Relaxed point defects in Y2SiSeO4 (Pbcm)

Each is one defect in a periodic cell, named by the atoms that it adds and removes. Nearby atoms may have rearranged, and its site needn't be the most stable one. Unless it was free, the lattice is the bulk crystal's, which may come from another functional.

Si in place of one O atom (O63Se16Si17Y32, charge +2), loosely relaxed in r2SCAN:
128
Lattice="0 6.9429 -10.7948 0 6.9429 10.7948 12.02 6.9429 0" pbc="T T T"
Se 2.99 9.009 -8.315
Y 0.568 7.078 -8.12
Y 5.414 10.615 -8.147
Se 9.556 13.084 -8.098
O 11.746 15.75 -6.755
O 0.307 5.258 -6.678
O 5.778 8.809 -6.684
O 6.369 12.244 -6.728
O 1.689 7.436 -5.814
O 4.385 10.893 -5.741
O 10.347 10.904 -5.712
O 7.705 14.384 -5.743
Si 0.73 8.702 -5.461
Si 6.745 8.706 -5.378
Si 11.338 12.148 -5.383
Si 5.354 12.158 -5.444
Y 8.389 12.169 -5.388
Y 9.696 15.645 -5.41
Y 3.725 8.737 -5.306
Y 2.346 5.272 -5.23
O 1.741 9.95 -5.193
O 4.359 6.477 -5.116
O 7.711 9.958 -5.011
O 10.388 13.427 -5.045
O 11.757 15.586 -4.154
O 0.314 5.137 -4.077
O 5.726 8.612 -4.091
O 6.354 12.092 -4.134
Y 5.374 13.739 -2.825
Y 0.723 3.282 -2.69
Y 5.277 6.761 -2.694
Se 2.551 7.77 -2.749
Se 8.553 7.819 -2.698
Y 0.785 10.207 -2.716
Y 6.79 10.243 -2.695
Se 3.517 11.286 -2.686
Se 9.468 11.303 -2.688
Y 11.227 13.715 -2.705
Se 8.537 14.74 -2.714
Se 3.486 4.269 -2.635
O 0.299 5.163 -1.323
O 6.333 5.203 -1.299
O 5.693 8.623 -1.318
O 11.691 8.631 -1.31
O 0.29 12.062 -1.334
O 6.229 12.275 -1.251
O 5.72 15.516 -1.298
O 11.695 15.582 -1.323
O 10.366 6.487 -0.371
O 1.653 9.957 -0.355
O 7.63 10.002 -0.392
O 10.358 13.448 -0.359
O 7.659 16.915 -0.401
O 1.614 3.036 -0.337
O 4.344 6.521 -0.319
Y 8.364 5.253 -0.053
Y 9.658 8.741 -0.059
Y 2.285 12.197 -0.123
Si 0.665 1.748 0
Y 2.327 5.304 -0.041
Si 5.34 5.281 0.006
Si 0.66 8.706 -0.008
Y 3.659 8.745 -0.042
Si 6.696 8.716 -0.023
Y 8.354 12.235 -0.03
Si 11.322 12.178 -0.019
Y 9.616 15.667 -0.046
Si 11.304 19.086 -0.037
Si 5.341 12.207 0.111
Si 6.605 15.729 0.162
O 4.396 3.999 0.329
O 1.639 7.446 0.307
O 7.7 7.482 0.323
O 10.323 10.937 0.323
O 4.332 10.961 0.319
O 4.324 13.559 0.256
O 1.606 14.355 0.303
O 10.309 17.853 0.309
O 7.643 14.435 0.406
O 0.31 5.272 1.27
O 6.36 5.357 1.289
O 5.706 8.766 1.278
O 11.7 8.811 1.302
O 6.408 12.146 1.342
O 0.282 12.187 1.257
O 11.687 15.733 1.288
Si 4.374 14.123 2.074
Se 3.28 5.686 2.694
Y 0.753 7.113 2.698
Y 6.888 7.182 2.685
Se 2.705 9.262 2.686
Se 8.532 9.596 2.684
Y 5.352 10.542 2.723
Y 11.144 10.671 2.679
Se 3.018 12.414 2.722
Se 9.605 13.078 2.708
Se 8.522 16.61 2.695
Y 11.207 17.552 2.689
Y 7.055 14.128 2.763
O 0.331 5.255 4.103
O 5.733 8.74 4.093
O 6.361 12.227 4.107
O 11.713 15.73 4.1
O 1.658 7.43 5.066
O 4.367 10.898 5.078
O 10.353 10.905 5.052
O 7.731 14.393 5.08
Y 2.367 5.256 5.436
Si 0.699 8.702 5.39
Y 3.675 8.709 5.379
Si 6.731 8.702 5.391
Si 11.357 12.141 5.398
Si 5.351 12.154 5.39
Y 9.701 15.644 5.429
Y 8.386 12.167 5.455
O 4.399 6.49 5.684
O 1.683 9.953 5.743
O 7.705 9.954 5.735
O 10.401 13.411 5.765
O 0.338 5.101 6.695
O 5.715 8.65 6.677
O 6.329 12.097 6.708
O 11.72 15.57 6.698
Se 2.565 7.709 8.076
Y 6.838 10.214 8.134
Se 9.491 11.277 8.081
Y 11.226 13.684 8.081
Y 3.653 8.959 10.34

Si in place of one O atom (O63Se16Si17Y32, charge +4), loosely relaxed in r2SCAN:
128
Lattice="0 6.9429 -10.7948 0 6.9429 10.7948 12.02 6.9429 0" pbc="T T T"
Se 2.403 9.46 -8.266
Y 5.33 10.629 -8.12
Se 9.551 13.033 -8.064
Y 0.513 7.013 -7.792
O 5.636 8.751 -6.716
O 6.314 12.213 -6.71
O 0.321 5.133 -6.606
O 11.649 15.722 -6.635
O 4.301 10.865 -5.8
O 7.652 14.35 -5.763
O 1.583 7.397 -5.7
O 10.306 10.843 -5.717
Si 0.644 8.683 -5.353
Si 6.654 8.677 -5.425
Si 5.29 12.117 -5.431
Y 8.345 12.132 -5.387
Y 9.63 15.603 -5.354
Y 2.351 5.151 -5.31
Y 3.652 8.645 -5.269
Si 11.31 12.055 -5.325
O 1.671 9.915 -5.086
O 7.644 9.921 -5.083
O 4.331 6.419 -5.009
O 10.388 13.365 -5.03
O 5.658 8.601 -4.117
O 6.303 12.033 -4.133
O 0.306 5.06 -4.043
O 11.686 15.567 -4.05
Y 5.341 13.632 -2.766
Y 0.664 3.272 -2.651
Y 5.287 6.712 -2.708
Se 2.548 7.751 -2.686
Se 8.396 7.775 -2.737
Y 0.822 10.154 -2.706
Y 6.764 10.203 -2.697
Se 9.506 11.187 -2.657
Se 3.453 11.276 -2.677
Y 11.201 13.657 -2.687
Se 8.5 14.673 -2.733
Se 3.483 4.21 -2.625
O 11.771 8.321 -1.463
O 6.352 5.12 -1.295
O 0.311 5.159 -1.294
O 5.699 8.598 -1.308
O 6.334 12.121 -1.306
O 5.755 15.517 -1.344
O 11.691 15.512 -1.313
O 0.526 12.701 -1.064
O 1.615 3.092 -0.353
O 7.668 9.936 -0.358
O 1.543 9.998 -0.391
O 7.705 16.871 -0.386
O 4.383 6.48 -0.348
O 10.265 6.498 -0.318
O 4.28 13.417 -0.292
O 10.345 13.401 -0.342
Y 3.838 15.786 -0.237
Y 2.359 5.325 -0.082
Y 3.698 8.663 -0.058
Si 5.359 5.23 0.004
Y 8.372 5.192 0.007
Si 0.65 8.68 -0.004
Si 6.708 8.667 -0.009
Y 9.699 8.715 -0.036
Si 5.336 12.209 -0.01
Y 8.371 12.15 0.001
Si 11.341 12.163 0.015
Si 6.75 15.612 -0.023
Y 9.686 15.624 -0.047
Si 11.341 19.27 0.129
O 7.707 7.428 0.338
O 1.68 7.47 0.329
O 7.709 14.365 0.337
O 10.527 17.888 0.296
O 4.371 3.991 0.388
O 4.451 10.877 0.366
O 10.385 10.889 0.364
Y 2.458 11.877 0.445
Si 1.122 2.043 0.777
O 5.695 15.717 1.231
O 0.322 5.301 1.306
O 6.366 5.296 1.298
O 5.694 8.712 1.283
O 6.334 12.282 1.292
O 11.673 15.67 1.293
O 11.662 8.742 1.378
O 0.347 12.345 1.4
Se 2.546 9.612 2.574
Se 8.511 16.559 2.639
Se 3.415 6.022 2.72
Y 0.75 7.113 2.693
Y 6.84 7.152 2.683
Se 8.493 9.585 2.694
Y 5.327 10.615 2.657
Y 11.092 10.677 2.743
Se 9.472 13.077 2.705
Y 6.783 14.104 2.686
Y 11.209 17.51 2.71
Se 3.387 13.1 2.782
O 0.3 5.246 4.122
O 5.693 8.735 4.053
O 6.301 12.221 4.08
O 11.707 15.689 4.077
O 4.336 10.865 5.037
O 7.627 14.365 5.004
O 1.653 7.409 5.057
Y 3.66 8.635 5.149
O 10.314 10.877 5.051
Y 8.325 12.114 5.312
Y 9.62 15.595 5.289
Y 2.323 5.202 5.429
Si 0.66 8.662 5.4
Si 6.664 8.656 5.382
Si 5.312 12.12 5.389
Si 11.315 12.108 5.409
O 7.641 9.909 5.745
O 10.308 13.365 5.71
O 4.322 6.438 5.751
O 1.691 9.871 5.754
O 0.267 5.106 6.733
O 5.63 8.579 6.651
O 6.336 12.047 6.672
O 11.649 15.522 6.663
Y 10.861 13.639 7.926
Se 2.523 7.766 8.14
Y 6.809 10.199 8.054
Se 9.532 11.16 8.134
Si 1.059 7.417 9.761

Si in place of one O atom (O63Se16Si17Y32, charge -2), relaxed in r2SCAN:
128
Lattice="0 6.9429 -10.7948 0 6.9429 10.7948 12.02 6.9429 0" pbc="T T T"
Y 0.799 7.156 -8.091
Y 5.1 10.482 -8.123
Se 9.452 12.998 -8.099
Se 2.326 9.695 -7.946
O 0.298 5.287 -6.696
O 6.35 12.196 -6.698
O 11.674 15.647 -6.656
O 5.691 8.771 -6.549
O 4.343 10.879 -5.759
O 7.651 14.363 -5.768
O 1.665 7.409 -5.678
O 10.354 10.894 -5.73
Y 2.35 5.196 -5.395
Si 0.674 8.656 -5.372
Si 5.334 12.122 -5.426
Y 8.354 12.138 -5.407
Si 11.329 12.151 -5.401
Y 9.666 15.605 -5.418
Y 3.668 8.693 -5.287
Si 6.708 8.679 -5.3
O 10.351 13.4 -5.07
O 4.371 6.446 -4.988
O 1.629 9.911 -4.963
O 7.698 9.932 -4.993
O 0.311 5.13 -4.105
O 6.325 12.05 -4.111
O 11.693 15.527 -4.077
O 5.724 8.595 -3.99
Se 8.62 14.761 -2.785
Y 0.707 3.282 -2.71
Se 3.453 4.278 -2.655
Se 2.543 7.723 -2.652
Se 8.561 7.82 -2.669
Y 0.806 10.211 -2.705
Se 3.53 11.115 -2.743
Se 9.482 11.303 -2.693
Y 5.203 13.621 -2.74
Y 11.234 13.694 -2.694
Y 5.259 6.733 -2.647
Y 6.768 10.281 -2.614
O 5.8 15.502 -1.495
O 6.332 5.124 -1.276
O 0.33 5.166 -1.324
O 5.685 8.646 -1.279
O 11.677 8.596 -1.304
O 0.318 12.096 -1.308
O 11.724 15.569 -1.305
O 6.356 12.289 -1.175
O 4.127 13.388 -0.754
O 1.569 3.048 -0.398
O 7.683 9.933 -0.36
O 1.663 9.973 -0.35
O 7.644 16.822 -0.373
O 4.392 6.507 -0.331
O 10.339 6.463 -0.342
O 10.403 13.42 -0.346
Y 9.652 15.639 -0.057
Si 0.669 1.747 -0.006
Y 8.342 5.149 0.043
Si 5.33 5.217 0.023
Y 2.364 5.287 -0.036
Si 0.692 8.709 0
Si 6.691 8.699 0.015
Y 9.661 8.669 0.012
Y 3.679 8.824 -0.041
Y 2.388 12.219 -0.032
Y 8.368 12.157 0.037
Si 11.366 12.157 -0.009
Si 6.63 15.498 0.008
Si 11.339 19.112 -0.007
Si 5.357 12.604 0.188
O 4.312 3.986 0.326
O 1.687 7.47 0.34
O 10.411 10.887 0.334
O 1.69 14.42 0.287
O 7.848 14.363 0.253
O 10.371 17.848 0.34
O 7.632 7.417 0.358
O 4.41 11.189 0.466
O 6.325 5.247 1.318
O 0.377 5.293 1.266
O 11.686 8.725 1.288
O 5.675 8.807 1.29
O 0.308 12.262 1.289
O 11.707 15.717 1.288
O 6.534 12.13 1.391
Si 5.02 14.88 1.453
Y 5.276 10.689 2.644
Se 3.495 6.097 2.695
Y 6.77 7.121 2.695
Y 0.773 7.156 2.685
Se 2.575 9.52 2.656
Se 8.6 9.534 2.69
Y 11.334 10.587 2.702
Se 9.673 13.001 2.741
Se 8.586 16.483 2.713
Y 11.238 17.568 2.684
Se 3.292 12.924 2.811
Y 7.091 14.012 2.836
O 5.705 8.77 4.049
O 0.335 5.274 4.117
O 11.692 15.719 4.082
O 6.368 12.213 4.172
O 1.632 7.422 4.971
O 4.36 10.888 5.089
O 10.379 10.883 5.1
O 7.706 14.366 5.145
Y 2.356 5.145 5.311
Y 3.66 8.65 5.287
Si 0.682 8.685 5.371
Si 6.683 8.688 5.364
Si 5.344 12.131 5.446
Si 11.356 12.144 5.411
Y 9.677 15.638 5.404
Y 8.39 12.136 5.495
O 4.348 6.43 5.708
O 1.656 9.946 5.688
O 7.674 9.932 5.723
O 10.382 13.4 5.781
O 5.664 8.601 6.632
O 0.342 5.13 6.701
O 11.68 15.574 6.66
O 6.341 12.055 6.751
Se 2.411 7.735 7.883
Y 6.842 10.155 8.114
Se 9.493 11.291 8.127
Y 11.247 13.692 8.091
Y 3.596 8.872 10.189

Si in place of one O atom (O63Se16Si17Y32, charge -4), relaxed in r2SCAN:
128
Lattice="0 6.9429 -10.7948 0 6.9429 10.7948 12.02 6.9429 0" pbc="T T T"
Y 5.153 10.177 -8.358
Se 9.467 13.019 -8.1
Y 0.768 7.153 -8.047
Se 2.32 9.636 -7.945
O 0.259 5.308 -6.655
O 6.394 12.235 -6.715
O 5.731 8.737 -6.598
O 11.653 15.65 -6.63
O 4.364 10.875 -5.784
O 10.344 10.896 -5.691
O 7.666 14.381 -5.745
O 1.648 7.431 -5.644
Si 5.35 12.119 -5.479
Y 8.345 12.13 -5.434
Si 11.304 12.159 -5.365
Y 9.658 15.615 -5.385
Y 2.334 5.25 -5.257
Si 0.658 8.673 -5.346
Si 6.727 8.667 -5.329
Y 3.672 8.758 -5.24
O 4.382 6.464 -4.967
O 1.601 9.938 -4.964
O 7.707 9.925 -5.01
O 10.327 13.411 -5.04
O 6.344 12.044 -4.151
O 0.274 5.14 -4.06
O 5.743 8.585 -4.021
O 11.676 15.542 -4.05
Se 3.588 10.997 -2.836
Y 5.318 13.662 -2.772
Y 0.694 3.284 -2.694
Y 5.261 6.722 -2.663
Se 2.518 7.696 -2.654
Se 8.582 7.831 -2.677
Y 0.836 10.242 -2.67
Se 9.467 11.31 -2.678
Y 11.21 13.709 -2.661
Se 8.582 14.741 -2.738
Se 3.429 4.279 -2.646
Y 6.747 10.293 -2.625
O 5.791 15.625 -1.408
O 6.33 5.132 -1.299
O 0.304 5.168 -1.303
O 5.696 8.621 -1.296
O 11.666 8.627 -1.298
O 0.354 12.118 -1.302
O 11.714 15.582 -1.296
O 6.377 12.276 -1.204
O 4.114 13.322 -1.023
O 1.573 3.046 -0.388
O 7.678 9.931 -0.365
O 7.749 16.874 -0.423
O 4.383 6.483 -0.339
O 10.371 6.478 -0.343
O 1.663 9.977 -0.347
O 10.382 13.437 -0.326
Y 3.682 8.845 -0.065
Si 0.655 1.762 0.009
Y 8.363 5.141 0.027
Si 5.334 5.198 0.01
Y 2.362 5.269 -0.017
Si 0.687 8.716 0.006
Si 6.696 8.69 0.002
Y 9.654 8.686 0.008
Y 8.323 12.203 0.027
Si 11.338 12.167 0.011
Y 9.611 15.667 -0.021
Si 11.376 19.128 -0.005
Y 2.477 12.291 0.138
Si 5.302 12.625 0.142
Si 6.521 15.626 0.219
O 4.316 3.952 0.284
O 7.654 7.421 0.345
O 1.666 7.458 0.327
O 10.378 10.903 0.346
O 1.636 14.409 0.278
O 10.404 17.864 0.334
O 4.424 11.108 0.4
O 7.784 14.447 0.402
O 0.354 5.29 1.282
O 6.344 5.255 1.285
O 11.667 8.749 1.297
O 5.685 8.782 1.28
O 0.311 12.272 1.316
O 11.72 15.73 1.306
O 6.548 12.095 1.359
Si 4.726 14.454 1.407
Se 2.614 9.453 2.634
Y 5.308 10.702 2.603
Se 3.471 6.016 2.67
Y 6.758 7.097 2.683
Y 0.807 7.159 2.684
Se 8.602 9.528 2.703
Y 11.316 10.596 2.721
Se 8.652 16.513 2.746
Y 11.263 17.583 2.7
Se 9.654 12.996 2.756
Y 7.057 14.088 2.751
Se 3.156 12.748 2.968
O 5.718 8.781 4.049
O 0.35 5.28 4.122
O 11.712 15.733 4.083
O 6.354 12.236 4.151
O 1.646 7.44 4.958
O 4.37 10.887 5.13
O 10.398 10.891 5.093
O 7.733 14.363 5.129
Y 2.389 5.161 5.308
Y 3.674 8.686 5.293
Si 0.698 8.702 5.374
Si 6.695 8.708 5.363
Si 5.345 12.145 5.436
Si 11.374 12.152 5.419
Y 9.691 15.632 5.381
Y 8.389 12.149 5.455
O 4.378 6.443 5.672
O 7.694 9.946 5.718
O 1.653 9.978 5.672
O 10.402 13.411 5.772
O 5.683 8.63 6.64
O 0.361 5.149 6.708
O 6.355 12.07 6.736
O 11.683 15.589 6.655
Se 2.388 7.757 7.827
Se 9.534 11.317 8.089
Y 11.268 13.701 8.099
Y 6.888 10.167 8.167
Y 3.598 8.794 10.14

Si in place of one O atom (O63Se16Si17Y32, charge +1, atomic moments summing to 0.5 μB), loosely relaxed in r2SCAN:
128
Lattice="0 6.9429 -10.7948 0 6.9429 10.7948 12.02 6.9429 0" pbc="T T T"
Y 0.569 7.079 -8.118
Se 2.794 9.268 -8.092
Y 5.385 10.666 -8.114
Se 9.552 13.078 -8.102
O 0.303 5.262 -6.678
O 5.804 8.897 -6.681
O 6.367 12.267 -6.7
O 11.713 15.734 -6.732
O 1.67 7.43 -5.792
O 4.377 10.931 -5.746
O 10.346 10.902 -5.713
O 7.702 14.389 -5.735
Si 0.704 8.69 -5.443
Si 6.751 8.722 -5.376
Si 11.335 12.145 -5.382
Si 5.35 12.186 -5.409
Y 8.386 12.181 -5.355
Y 9.679 15.65 -5.38
Y 3.71 8.769 -5.275
Y 2.346 5.274 -5.245
O 4.355 6.493 -5.119
O 1.685 9.951 -5.13
O 7.73 9.961 -4.993
O 10.38 13.42 -5.041
O 0.316 5.134 -4.08
O 5.733 8.611 -4.092
O 6.35 12.102 -4.108
O 11.729 15.563 -4.137
Se 3.497 11.218 -2.76
Y 0.759 3.271 -2.692
Se 3.489 4.285 -2.671
Y 5.264 6.744 -2.698
Se 2.539 7.755 -2.737
Se 8.565 7.802 -2.698
Y 0.777 10.197 -2.733
Y 6.833 10.226 -2.689
Se 9.506 11.282 -2.675
Y 5.297 13.703 -2.695
Y 11.237 13.698 -2.696
Se 8.551 14.724 -2.702
O 0.316 5.141 -1.307
O 6.337 5.171 -1.302
O 5.707 8.605 -1.308
O 11.708 8.631 -1.299
O 0.308 12.067 -1.347
O 6.362 12.092 -1.313
O 5.732 15.578 -1.262
O 11.701 15.568 -1.322
O 10.38 6.481 -0.379
O 1.665 9.945 -0.368
O 7.668 9.959 -0.355
O 4.343 13.375 -0.433
O 7.718 16.926 -0.407
O 1.659 3.016 -0.318
O 4.354 6.487 -0.333
O 10.373 13.431 -0.347
Y 2.337 12.202 -0.199
Y 3.68 15.711 -0.248
Y 8.381 5.242 -0.056
Si 0.685 1.75 0.006
Si 5.343 5.24 0.003
Y 2.351 5.258 -0.044
Si 0.675 8.698 -0.015
Y 3.662 8.71 -0.024
Si 6.707 8.689 -0.012
Y 9.67 8.722 -0.048
Si 5.34 12.146 -0.027
Y 8.359 12.22 -0.024
Si 11.337 12.162 -0.007
Y 9.636 15.656 -0.041
Si 11.327 19.086 -0.045
Si 6.64 15.775 0.181
O 4.388 3.968 0.347
O 1.646 7.431 0.313
O 7.707 7.452 0.334
O 4.363 10.89 0.3
O 10.337 10.924 0.342
O 1.642 14.369 0.335
O 10.337 17.847 0.298
O 7.655 14.445 0.392
O 0.324 5.261 1.286
O 6.363 5.339 1.288
O 5.714 8.741 1.291
O 11.705 8.799 1.303
O 0.292 12.2 1.252
O 6.318 12.235 1.286
O 11.703 15.725 1.284
Si 4.19 14.391 2.342
Se 3.351 5.832 2.689
Y 0.773 7.125 2.688
Y 6.876 7.179 2.699
Se 2.667 9.342 2.691
Se 8.523 9.592 2.696
Y 5.336 10.569 2.687
Y 11.142 10.661 2.688
Se 3.021 12.477 2.657
Se 9.553 13.063 2.703
Y 6.977 14.158 2.71
Se 8.558 16.587 2.695
Y 11.23 17.557 2.678
O 0.332 5.26 4.091
O 5.721 8.753 4.109
O 6.343 12.243 4.079
O 11.715 15.727 4.09
O 10.355 10.909 5.045
O 1.66 7.436 5.054
O 4.357 10.918 5.054
O 7.714 14.399 5.06
Y 2.367 5.264 5.435
Si 0.698 8.705 5.384
Y 3.676 8.72 5.407
Si 6.713 8.692 5.413
Si 5.343 12.172 5.373
Y 8.374 12.172 5.427
Si 11.354 12.151 5.388
Y 9.701 15.642 5.407
O 4.377 6.503 5.715
O 1.676 9.959 5.734
O 10.392 13.418 5.741
O 7.686 9.951 5.751
O 0.333 5.124 6.686
O 5.71 8.62 6.708
O 6.33 12.106 6.686
O 11.715 15.572 6.686
Se 2.523 7.752 8.073
Y 6.828 10.201 8.136
Se 9.499 11.282 8.062
Y 11.241 13.691 8.073

Si in place of one O atom (O63Se16Si17Y32, charge +3, atomic moments summing to 0.6 μB), loosely relaxed in r2SCAN:
128
Lattice="0 6.9429 -10.7948 0 6.9429 10.7948 12.02 6.9429 0" pbc="T T T"
Se 2.362 9.522 -8.264
Y 5.29 10.633 -8.107
Se 9.532 13.032 -8.051
Y 0.535 7.031 -7.846
O 5.637 8.758 -6.712
O 6.314 12.209 -6.701
O 0.315 5.162 -6.628
O 11.65 15.718 -6.641
O 4.301 10.873 -5.786
O 7.647 14.355 -5.755
O 1.588 7.409 -5.705
O 10.311 10.857 -5.719
Si 0.647 8.694 -5.354
Si 6.652 8.684 -5.419
Si 5.294 12.122 -5.417
Y 8.348 12.145 -5.375
Y 9.635 15.618 -5.357
Y 2.345 5.164 -5.315
Y 3.643 8.65 -5.293
Si 11.317 12.072 -5.334
O 1.669 9.931 -5.092
O 7.643 9.928 -5.075
O 4.329 6.439 -5.031
O 10.389 13.376 -5.025
O 0.309 5.062 -4.051
O 5.656 8.609 -4.113
O 6.303 12.037 -4.119
O 11.684 15.588 -4.053
Se 3.467 4.281 -2.659
Y 5.262 6.727 -2.702
Se 2.551 7.804 -2.687
Se 8.415 7.787 -2.724
Y 0.788 10.229 -2.679
Y 6.782 10.199 -2.694
Se 9.514 11.188 -2.662
Se 3.433 11.328 -2.668
Y 5.332 13.647 -2.737
Y 11.211 13.671 -2.694
Se 8.499 14.68 -2.729
Y 0.695 3.248 -2.624
O 11.933 8.163 -1.415
O 6.339 5.116 -1.29
O 0.308 5.188 -1.306
O 5.696 8.605 -1.298
O 6.363 12.088 -1.305
O 0.34 12.431 -1.269
O 5.739 15.54 -1.325
O 11.679 15.528 -1.305
O 1.575 3.161 -0.366
O 1.569 9.976 -0.379
O 7.705 16.867 -0.369
O 4.378 6.48 -0.34
O 10.232 6.467 -0.306
O 7.685 9.918 -0.343
O 4.366 13.422 -0.308
O 10.336 13.396 -0.34
Y 2.354 5.319 -0.075
Y 3.824 15.709 -0.138
Si 5.343 5.218 0.006
Y 8.352 5.175 0.03
Si 0.651 8.678 -0.007
Y 3.687 8.666 -0.038
Si 6.705 8.665 0.001
Y 9.7 8.663 0.025
Y 8.383 12.127 0.014
Si 5.369 12.184 -0.007
Si 11.344 12.165 0.006
Si 6.741 15.614 -0.015
Y 9.676 15.607 -0.021
Si 11.31 19.197 0.042
O 1.673 7.464 0.332
O 10.401 10.876 0.348
O 7.692 14.356 0.339
O 10.457 17.852 0.32
O 4.355 3.975 0.375
O 7.687 7.413 0.352
O 4.453 10.876 0.361
Y 2.456 11.914 0.357
Si 1.116 2.025 0.691
O 0.315 5.316 1.303
O 6.345 5.282 1.306
O 5.693 8.719 1.294
O 6.355 12.253 1.304
O 0.325 12.354 1.309
O 5.704 15.717 1.258
O 11.68 15.674 1.297
O 11.672 8.741 1.365
Se 2.539 9.608 2.606
Se 3.43 6.047 2.717
Y 0.758 7.129 2.694
Y 6.824 7.147 2.693
Se 8.517 9.567 2.693
Y 5.299 10.617 2.668
Y 11.126 10.672 2.731
Se 3.395 13.128 2.738
Se 9.469 13.056 2.7
Y 6.793 14.099 2.691
Se 8.519 16.541 2.662
Y 11.203 17.52 2.702
O 0.301 5.267 4.103
O 5.688 8.743 4.063
O 6.302 12.226 4.083
O 11.7 15.693 4.092
O 4.332 10.879 5.032
O 10.32 10.89 5.041
O 7.626 14.37 5.017
O 1.65 7.413 5.068
Y 3.655 8.642 5.19
Y 8.325 12.128 5.336
Y 9.623 15.612 5.325
Y 2.324 5.209 5.426
Si 0.66 8.669 5.41
Si 6.664 8.665 5.386
Si 5.308 12.134 5.388
Si 11.312 12.132 5.388
O 4.33 6.446 5.745
O 1.684 9.888 5.744
O 7.641 9.92 5.735
O 10.307 13.382 5.708
O 0.268 5.123 6.703
O 5.638 8.593 6.661
O 6.324 12.06 6.676
O 11.663 15.526 6.687
Y 10.899 13.62 7.955
Se 2.617 7.868 8.118
Y 6.786 10.208 8.062
Se 9.484 11.17 8.108
Si 1.245 7.202 9.779

Si in place of one O atom (O63Se16Si17Y32, charge -1, atomic moments summing to 0.6 μB), loosely relaxed in r2SCAN:
128
Lattice="0 6.9429 -10.7948 0 6.9429 10.7948 12.02 6.9429 0" pbc="T T T"
Y 0.76 7.164 -8.093
Y 5.09 10.535 -8.146
Se 9.473 13.012 -8.099
Se 2.333 9.692 -7.959
O 0.317 5.295 -6.695
O 5.698 8.766 -6.655
O 6.344 12.197 -6.706
O 11.67 15.652 -6.659
O 4.35 10.879 -5.758
O 1.665 7.415 -5.696
O 10.368 10.897 -5.741
O 7.654 14.355 -5.743
Y 2.352 5.207 -5.364
Si 0.671 8.658 -5.375
Si 6.701 8.679 -5.378
Si 5.338 12.127 -5.421
Y 8.361 12.132 -5.422
Si 11.336 12.158 -5.405
Y 9.66 15.61 -5.406
Y 3.659 8.7 -5.308
O 10.351 13.403 -5.066
O 4.366 6.448 -5.014
O 1.628 9.913 -4.97
O 7.688 9.929 -5.037
O 0.316 5.142 -4.104
O 5.714 8.597 -4.066
O 6.335 12.05 -4.111
O 11.688 15.527 -4.079
Y 0.686 3.289 -2.711
Se 3.458 4.27 -2.65
Y 5.267 6.739 -2.669
Se 2.556 7.74 -2.667
Se 8.537 7.796 -2.696
Y 0.798 10.211 -2.71
Y 6.78 10.248 -2.657
Se 3.524 11.151 -2.736
Se 9.493 11.276 -2.709
Y 5.242 13.628 -2.712
Y 11.224 13.696 -2.694
Se 8.578 14.736 -2.733
O 6.335 5.121 -1.28
O 0.324 5.185 -1.323
O 5.691 8.638 -1.294
O 11.662 8.6 -1.308
O 0.32 12.099 -1.316
O 5.768 15.534 -1.311
O 11.722 15.564 -1.303
O 6.367 12.247 -1.189
O 4.183 13.391 -0.696
O 1.545 3.062 -0.398
O 7.692 9.924 -0.376
O 1.663 9.976 -0.356
O 4.388 6.503 -0.339
O 10.346 6.464 -0.347
O 10.385 13.419 -0.344
O 7.688 16.851 -0.343
Y 2.381 12.223 -0.079
Si 0.652 1.753 -0.011
Si 5.335 5.224 0.017
Y 8.36 5.168 0.04
Y 2.357 5.305 -0.035
Si 0.695 8.712 -0.002
Si 6.698 8.692 0.002
Y 9.656 8.671 0.008
Y 3.682 8.819 -0.038
Y 8.382 12.154 -0.005
Si 11.362 12.165 -0.005
Y 9.662 15.64 -0.037
Si 11.348 19.114 -0.009
Si 5.377 12.487 0.175
Si 6.65 15.597 0.155
O 4.326 3.981 0.339
O 7.644 7.416 0.349
O 1.698 7.479 0.343
O 10.408 10.892 0.331
O 1.684 14.432 0.276
O 7.797 14.382 0.349
O 10.387 17.849 0.345
O 4.404 11.127 0.449
O 0.369 5.308 1.27
O 6.326 5.261 1.315
O 11.676 8.727 1.289
O 5.687 8.791 1.286
O 0.326 12.27 1.282
O 11.715 15.715 1.291
O 6.555 12.066 1.364
Si 4.806 14.7 1.509
Se 3.494 6.101 2.694
Y 6.778 7.125 2.703
Y 0.784 7.163 2.693
Se 8.587 9.529 2.701
Se 2.577 9.556 2.676
Y 5.308 10.642 2.666
Y 11.322 10.594 2.706
Se 9.662 12.996 2.736
Se 8.602 16.487 2.709
Y 11.258 17.57 2.684
Se 3.337 12.96 2.763
Y 7.117 14.002 2.751
O 0.336 5.283 4.115
O 5.704 8.759 4.089
O 6.367 12.217 4.148
O 11.699 15.717 4.083
O 1.643 7.43 4.986
O 4.357 10.896 5.078
O 10.378 10.885 5.091
O 7.701 14.366 5.085
Y 2.358 5.159 5.326
Y 3.658 8.657 5.315
Si 0.683 8.689 5.378
Si 6.687 8.676 5.402
Si 5.349 12.136 5.429
Si 11.353 12.147 5.407
Y 9.676 15.634 5.393
Y 8.384 12.139 5.495
O 4.358 6.438 5.718
O 7.676 9.925 5.747
O 1.653 9.951 5.708
O 10.375 13.401 5.774
O 0.339 5.134 6.699
O 5.677 8.6 6.688
O 6.338 12.055 6.739
O 11.679 15.568 6.664
Se 2.428 7.743 7.91
Se 9.493 11.274 8.124
Y 11.234 13.689 8.085
Y 6.839 10.153 8.156
Y 3.554 8.904 10.195
